Relaxed surfaces of Mo2O5 (I-4)

Miller indices refer to the conventional cell with roughly a = 15.5 Å, c = 3.8 Å. A slab's termination, or an adsorbate's site, needn't be the most stable one. Unless it was free, the lattice is the bulk crystal's, which may come from another functional.

A (110) slab with N added as an adsorbate (Mo40NO100), relaxed in RPBE with the first 72 atoms held:
141
Lattice="7.654 0 0 0 22.3464 0 0 0 25.7533" pbc="T T F"
O 1.915 22.191 5.705
O 5.742 22.191 5.705
O 3.815 3.952 6.214
O 7.642 3.952 6.214
O 1.9 8.238 6.293
O 5.727 8.238 6.293
O 1.912 15.565 6.332
O 5.739 15.565 6.332
Mo 3.817 22.093 6.304
Mo 7.644 22.093 6.304
O 3.824 20.318 6.807
O 7.651 20.318 6.807
O 1.912 18.284 7.522
O 5.739 18.284 7.522
O 3.815 6.69 7.6
O 7.642 6.69 7.6
Mo 1.902 7.303 7.69
Mo 5.729 7.303 7.69
Mo 3.817 4.58 7.787
Mo 7.644 4.58 7.787
O 1.918 11.888 7.807
O 5.745 11.888 7.807
Mo 3.824 18.708 7.761
Mo 7.651 18.708 7.761
O 0.002 0.532 7.928
O 3.829 0.532 7.928
O 1.902 5.174 7.928
O 5.729 5.174 7.928
Mo 1.92 16.015 7.959
Mo 5.747 16.015 7.959
O 0.001 16.624 8.085
O 3.828 16.624 8.085
O 3.819 3.088 8.818
O 7.646 3.088 8.818
O 1.917 14.411 8.819
O 5.744 14.411 8.819
O 1.901 8.385 9.167
O 5.728 8.385 9.167
Mo 1.917 12.512 9.359
Mo 5.744 12.512 9.359
O 0.001 19.466 9.367
O 3.828 19.466 9.367
Mo 0.001 1.304 9.704
Mo 3.828 1.304 9.704
O 0.003 12.74 10.043
O 3.83 12.74 10.043
O 1.92 16.93 10.118
O 5.747 16.93 10.118
O 3.824 5.518 10.162
O 7.651 5.518 10.162
O 1.913 1.559 10.259
O 5.74 1.559 10.259
O 1.915 10.781 10.308
O 5.742 10.781 10.308
O 0.003 21.918 10.476
O 3.83 21.918 10.476
Mo 1.905 9.092 10.975
Mo 5.732 9.092 10.975
Mo 3.824 20.215 11.186
Mo 7.651 20.215 11.186
O 1.917 20.154 11.341
O 5.744 20.154 11.341
O 0.018 15.278 11.415
O 3.845 15.278 11.415
O 0 9.119 11.537
O 3.827 9.119 11.537
Mo 2.868 5.587 11.627
Mo 6.695 5.587 11.627
Mo 1.003 16.76 11.627
Mo 4.83 16.76 11.627
O 1.925 4.036 11.714
O 5.752 4.036 11.714
O 1.926 7.142 11.543
O 5.757 7.145 11.546
O 0 2.061 11.714
O 3.828 2.062 11.714
O 0.018 18.25 11.836
O 3.852 18.251 11.834
O 1.909 13.376 11.86
O 5.743 13.369 11.907
Mo 3.814 13.278 11.992
Mo 7.648 13.31 12.032
Mo 1.904 2.077 12.278
Mo 5.731 2.071 12.281
O 0.025 11.625 12.774
O 3.805 11.64 12.762
O 1.915 0.391 12.93
O 5.74 0.388 12.937
O 1.905 9.625 13.018
O 5.752 9.671 13.037
O 3.829 5.65 13.085
O 0.001 5.659 13.087
O 1.926 16.609 13.114
O 5.731 16.592 13.134
O -0.001 20.782 13.21
O 3.828 20.778 13.212
Mo 0.018 9.891 13.563
Mo 3.807 9.872 13.645
O 0.05 14.115 13.914
O 3.71 14.169 13.889
Mo 1.914 20.998 13.901
Mo 5.741 20.984 13.907
O 1.901 2.779 14.088
O 5.728 2.779 14.088
O 3.816 8.071 14.434
O 7.64 8.093 14.45
O 1.905 19.133 14.443
O 5.743 19.117 14.457
O 5.774 12.521 15.077
O 1.898 5.988 15.315
O 5.736 5.985 15.32
O 0.209 10.644 15.33
N 3.799 10.649 15.324
O 0.006 16.945 15.264
O 3.815 16.974 15.312
Mo 3.779 14.927 15.446
Mo 1.9 17.591 15.449
Mo 5.758 17.552 15.433
O 5.743 21.642 15.444
O 1.912 21.656 15.439
Mo 3.82 6.575 15.469
Mo 7.646 6.589 15.458
Mo 7.641 14.858 15.492
Mo 1.899 3.86 15.564
Mo 5.731 3.859 15.564
O 3.815 4.47 15.645
O 7.643 4.471 15.644
O 5.727 15.393 15.78
O 1.878 15.471 15.768
Mo 4.724 11.916 16.289
O 0.282 13.367 16.648
O 3.724 13.471 16.712
O 1.899 2.924 16.959
O 5.729 2.921 16.958
O 3.821 7.179 17.041
O 7.649 7.178 17.039
Mo 0.135 11.521 16.961
O 5.772 18.115 17.017
O 1.875 18.181 17.023
O 5.977 11.23 17.562
O 1.271 11.019 18.119

A (110) slab with N added as an adsorbate (Mo40NO100), relaxed in RPBE with the first 72 atoms held:
141
Lattice="7.654 0 0 0 22.3464 0 0 0 25.7533" pbc="T T F"
O 1.915 22.191 5.705
O 5.742 22.191 5.705
O 3.815 3.952 6.214
O 7.642 3.952 6.214
O 1.9 8.238 6.293
O 5.727 8.238 6.293
O 1.912 15.565 6.332
O 5.739 15.565 6.332
Mo 3.817 22.093 6.304
Mo 7.644 22.093 6.304
O 3.824 20.318 6.807
O 7.651 20.318 6.807
O 1.912 18.284 7.522
O 5.739 18.284 7.522
O 3.815 6.69 7.6
O 7.642 6.69 7.6
Mo 1.902 7.303 7.69
Mo 5.729 7.303 7.69
Mo 3.817 4.58 7.787
Mo 7.644 4.58 7.787
O 1.918 11.888 7.807
O 5.745 11.888 7.807
Mo 3.824 18.708 7.761
Mo 7.651 18.708 7.761
O 0.002 0.532 7.928
O 3.829 0.532 7.928
O 1.902 5.174 7.928
O 5.729 5.174 7.928
Mo 1.92 16.015 7.959
Mo 5.747 16.015 7.959
O 0.001 16.624 8.085
O 3.828 16.624 8.085
O 3.819 3.088 8.818
O 7.646 3.088 8.818
O 1.917 14.411 8.819
O 5.744 14.411 8.819
O 1.901 8.385 9.167
O 5.728 8.385 9.167
Mo 1.917 12.512 9.359
Mo 5.744 12.512 9.359
O 0.001 19.466 9.367
O 3.828 19.466 9.367
Mo 0.001 1.304 9.704
Mo 3.828 1.304 9.704
O 0.003 12.74 10.043
O 3.83 12.74 10.043
O 1.92 16.93 10.118
O 5.747 16.93 10.118
O 3.824 5.518 10.162
O 7.651 5.518 10.162
O 1.913 1.559 10.259
O 5.74 1.559 10.259
O 1.915 10.781 10.308
O 5.742 10.781 10.308
O 0.003 21.918 10.476
O 3.83 21.918 10.476
Mo 1.905 9.092 10.975
Mo 5.732 9.092 10.975
Mo 3.824 20.215 11.186
Mo 7.651 20.215 11.186
O 1.917 20.154 11.341
O 5.744 20.154 11.341
O 0.018 15.278 11.415
O 3.845 15.278 11.415
O 0 9.119 11.537
O 3.827 9.119 11.537
Mo 2.868 5.587 11.627
Mo 6.695 5.587 11.627
Mo 1.003 16.76 11.627
Mo 4.83 16.76 11.627
O 1.925 4.036 11.714
O 5.752 4.036 11.714
O 1.926 7.141 11.536
O 5.751 7.139 11.533
O 0.003 2.051 11.722
O 3.83 2.056 11.717
O 0.031 18.258 11.841
O 3.852 18.251 11.832
O 1.909 13.347 11.889
O 5.719 13.352 11.863
Mo 3.805 13.31 12.049
Mo 7.614 13.342 12.111
Mo 1.909 2.066 12.286
Mo 5.735 2.066 12.287
O 3.825 11.593 12.771
O 7.624 11.614 12.824
O 1.929 0.381 12.946
O 5.74 0.38 12.95
O 1.895 9.63 12.993
O 5.744 9.61 12.988
O 3.826 5.671 13.089
O 7.651 5.675 13.09
O 1.946 16.581 13.104
O 5.776 16.612 13.107
O 0.015 20.779 13.207
O 3.843 20.754 13.218
Mo 3.828 9.881 13.549
Mo 7.638 9.883 13.574
O 7.563 14.171 13.808
O 3.876 14.05 13.89
Mo 1.929 20.966 13.898
Mo 5.761 20.969 13.903
O 1.906 2.78 14.088
O 5.733 2.782 14.088
O 1.935 19.082 14.413
O 5.83 19.081 14.43
O 0.001 8.119 14.478
O 3.825 8.113 14.465
O 3.923 16.927 15.215
O 1.91 5.996 15.323
O 5.735 5.999 15.33
O 3.788 10.689 15.335
O 0.111 16.809 15.255
Mo 5.873 17.477 15.333
O 7.468 10.658 15.382
N 1.469 12.905 15.362
Mo 1.997 17.509 15.381
O 1.927 21.6 15.445
O 5.754 21.605 15.449
Mo 0 6.593 15.477
Mo 3.825 6.595 15.469
Mo 0.167 14.67 15.547
Mo 3.947 14.83 15.474
Mo 1.908 3.871 15.559
Mo 5.735 3.872 15.56
O 3.822 4.482 15.637
O 7.649 4.482 15.636
O 5.801 15.334 15.62
O 2.034 15.408 15.778
Mo 0.561 11.96 16.474
O 4.074 13.315 16.608
O 7.121 13.437 16.925
O 5.855 17.997 16.936
O 1.907 2.941 16.958
O 5.734 2.941 16.958
Mo 3.756 11.507 16.971
O 2 18.098 16.957
O 0.002 7.161 17.064
O 3.813 7.174 17.053
O 1.947 11.355 17.64
O 4.901 10.882 18.065
